Relaxed surfaces of Ti5MoN6 (C2/m)

Miller indices refer to the conventional cell with roughly a = 5.2 Å, b = 9.1 Å, c = 5.2 Å, beta = 109.4°. A slab's termination, or an adsorbate's site, needn't be the most stable one. Unless it was free, the lattice is the bulk crystal's, which may come from another functional.

A (10-1) slab (5 Mo, 30 N and 25 Ti atoms), relaxed in r2SCAN with the first 12 atoms held:
60
Lattice="6.0035 0 0 0 9.0152 0 0 0 23.2757" pbc="T T F"
N 0.003 0 11.588
Ti 1.493 1.497 11.638
Ti 4.495 1.458 11.638
N 3.027 2.957 11.632
N 5.963 2.957 11.644
Mo 1.493 4.508 11.638
Ti 4.495 4.508 11.638
N 3.027 6.059 11.632
N 5.963 6.059 11.644
Ti 1.493 7.519 11.638
Ti 4.495 7.557 11.638
N 2.983 0 11.688
N 3.022 0 7.248
N 0.053 2.948 7.318
N 0.053 6.067 7.318
N 0.005 0 7.354
N 3.006 2.987 7.376
N 3.006 6.028 7.376
Ti 1.514 1.499 7.526
Ti 4.51 1.49 7.519
Ti 1.473 4.508 7.497
Ti 1.514 7.517 7.526
Ti 4.51 7.525 7.519
Mo 4.611 4.508 7.606
Ti 0.079 0 9.491
Mo 2.967 0 9.484
N 4.54 1.519 9.504
N 1.464 1.573 9.526
Ti 2.999 2.991 9.511
Ti 5.98 3.076 9.502
N 1.526 4.508 9.462
Ti 5.98 5.939 9.502
Ti 2.999 6.024 9.511
N 1.464 7.442 9.526
N 4.54 7.496 9.504
N 4.453 4.508 9.629
N 4.537 4.508 13.646
Mo 0.02 0 13.791
Ti 2.908 0 13.785
N 4.45 1.519 13.771
N 1.523 1.573 13.75
Ti 5.99 2.991 13.764
Ti 3.01 3.076 13.773
N 1.461 4.508 13.814
Ti 3.01 5.939 13.773
Ti 5.99 6.024 13.764
N 1.523 7.442 13.75
N 4.45 7.496 13.771
Ti 1.472 1.499 15.75
Mo 4.379 4.508 15.669
Ti 1.472 7.517 15.75
Ti 4.48 1.49 15.757
Ti 1.514 4.508 15.778
Ti 4.48 7.525 15.757
N 2.981 0 15.922
N 5.984 2.987 15.9
N 5.984 6.028 15.9
N 5.968 0 16.027
N 2.933 2.948 15.958
N 2.933 6.067 15.958

A (131) slab (5 Mo, 30 N and 25 Ti atoms), relaxed in r2SCAN with the first 12 atoms held:
60
Lattice="6.7091 0 0 2.6562 8.0491 0 0 0 23.31" pbc="T T F"
Ti 5.388 2.673 11.624
N 3.396 3.33 11.644
N 8.71 6.087 11.647
N 4.684 7.381 11.597
Ti 0 0 11.655
N 4.681 0.668 11.713
Ti 2.675 1.343 11.659
N 0.656 1.962 11.663
Mo 1.328 4.025 11.655
N 5.97 4.72 11.666
Ti 3.978 5.376 11.686
Ti 6.69 6.706 11.651
N 4.711 0.691 7.257
N 8.656 6.07 7.346
N 4.689 7.451 7.319
N 7.374 2.025 7.394
N 3.33 3.33 7.368
N 6.064 4.691 7.351
Ti 2.686 1.332 7.538
Ti 5.349 2.698 7.534
Ti 1.363 4.055 7.531
Ti 6.687 6.718 7.523
Ti 2.663 8.038 7.525
Mo 4.008 5.433 7.599
Mo 4.694 0.692 9.489
N 2.62 1.362 9.532
Ti 7.315 2.022 9.543
N 5.373 2.747 9.534
Ti 3.379 3.348 9.537
N 1.345 4.03 9.485
Ti 5.996 4.72 9.535
Ti 2.01 6.049 9.528
N 6.698 6.672 9.531
Ti 4.708 7.347 9.486
N 2.707 8.036 9.517
N 3.99 5.362 9.634
N 5.375 2.688 13.676
N 6.659 0.013 13.793
Ti 4.657 0.702 13.824
N 2.667 1.377 13.779
Ti 7.355 2 13.782
Ti 3.369 3.329 13.775
N 8.021 4.019 13.825
Ti 5.986 4.701 13.773
N 3.992 5.303 13.776
Ti 2.05 6.027 13.767
N 6.745 6.687 13.778
Mo 4.671 7.357 13.821
Mo 5.358 2.616 15.711
Ti 6.702 0.011 15.785
Ti 2.678 1.331 15.787
Ti 8.003 3.994 15.779
Ti 4.017 5.351 15.776
Ti 6.68 6.717 15.772
N 6.035 4.72 15.942
N 1.992 6.024 15.916
N 4.676 0.598 15.991
N 0.709 1.979 15.964
N 3.301 3.358 15.959
N 4.655 7.358 16.053
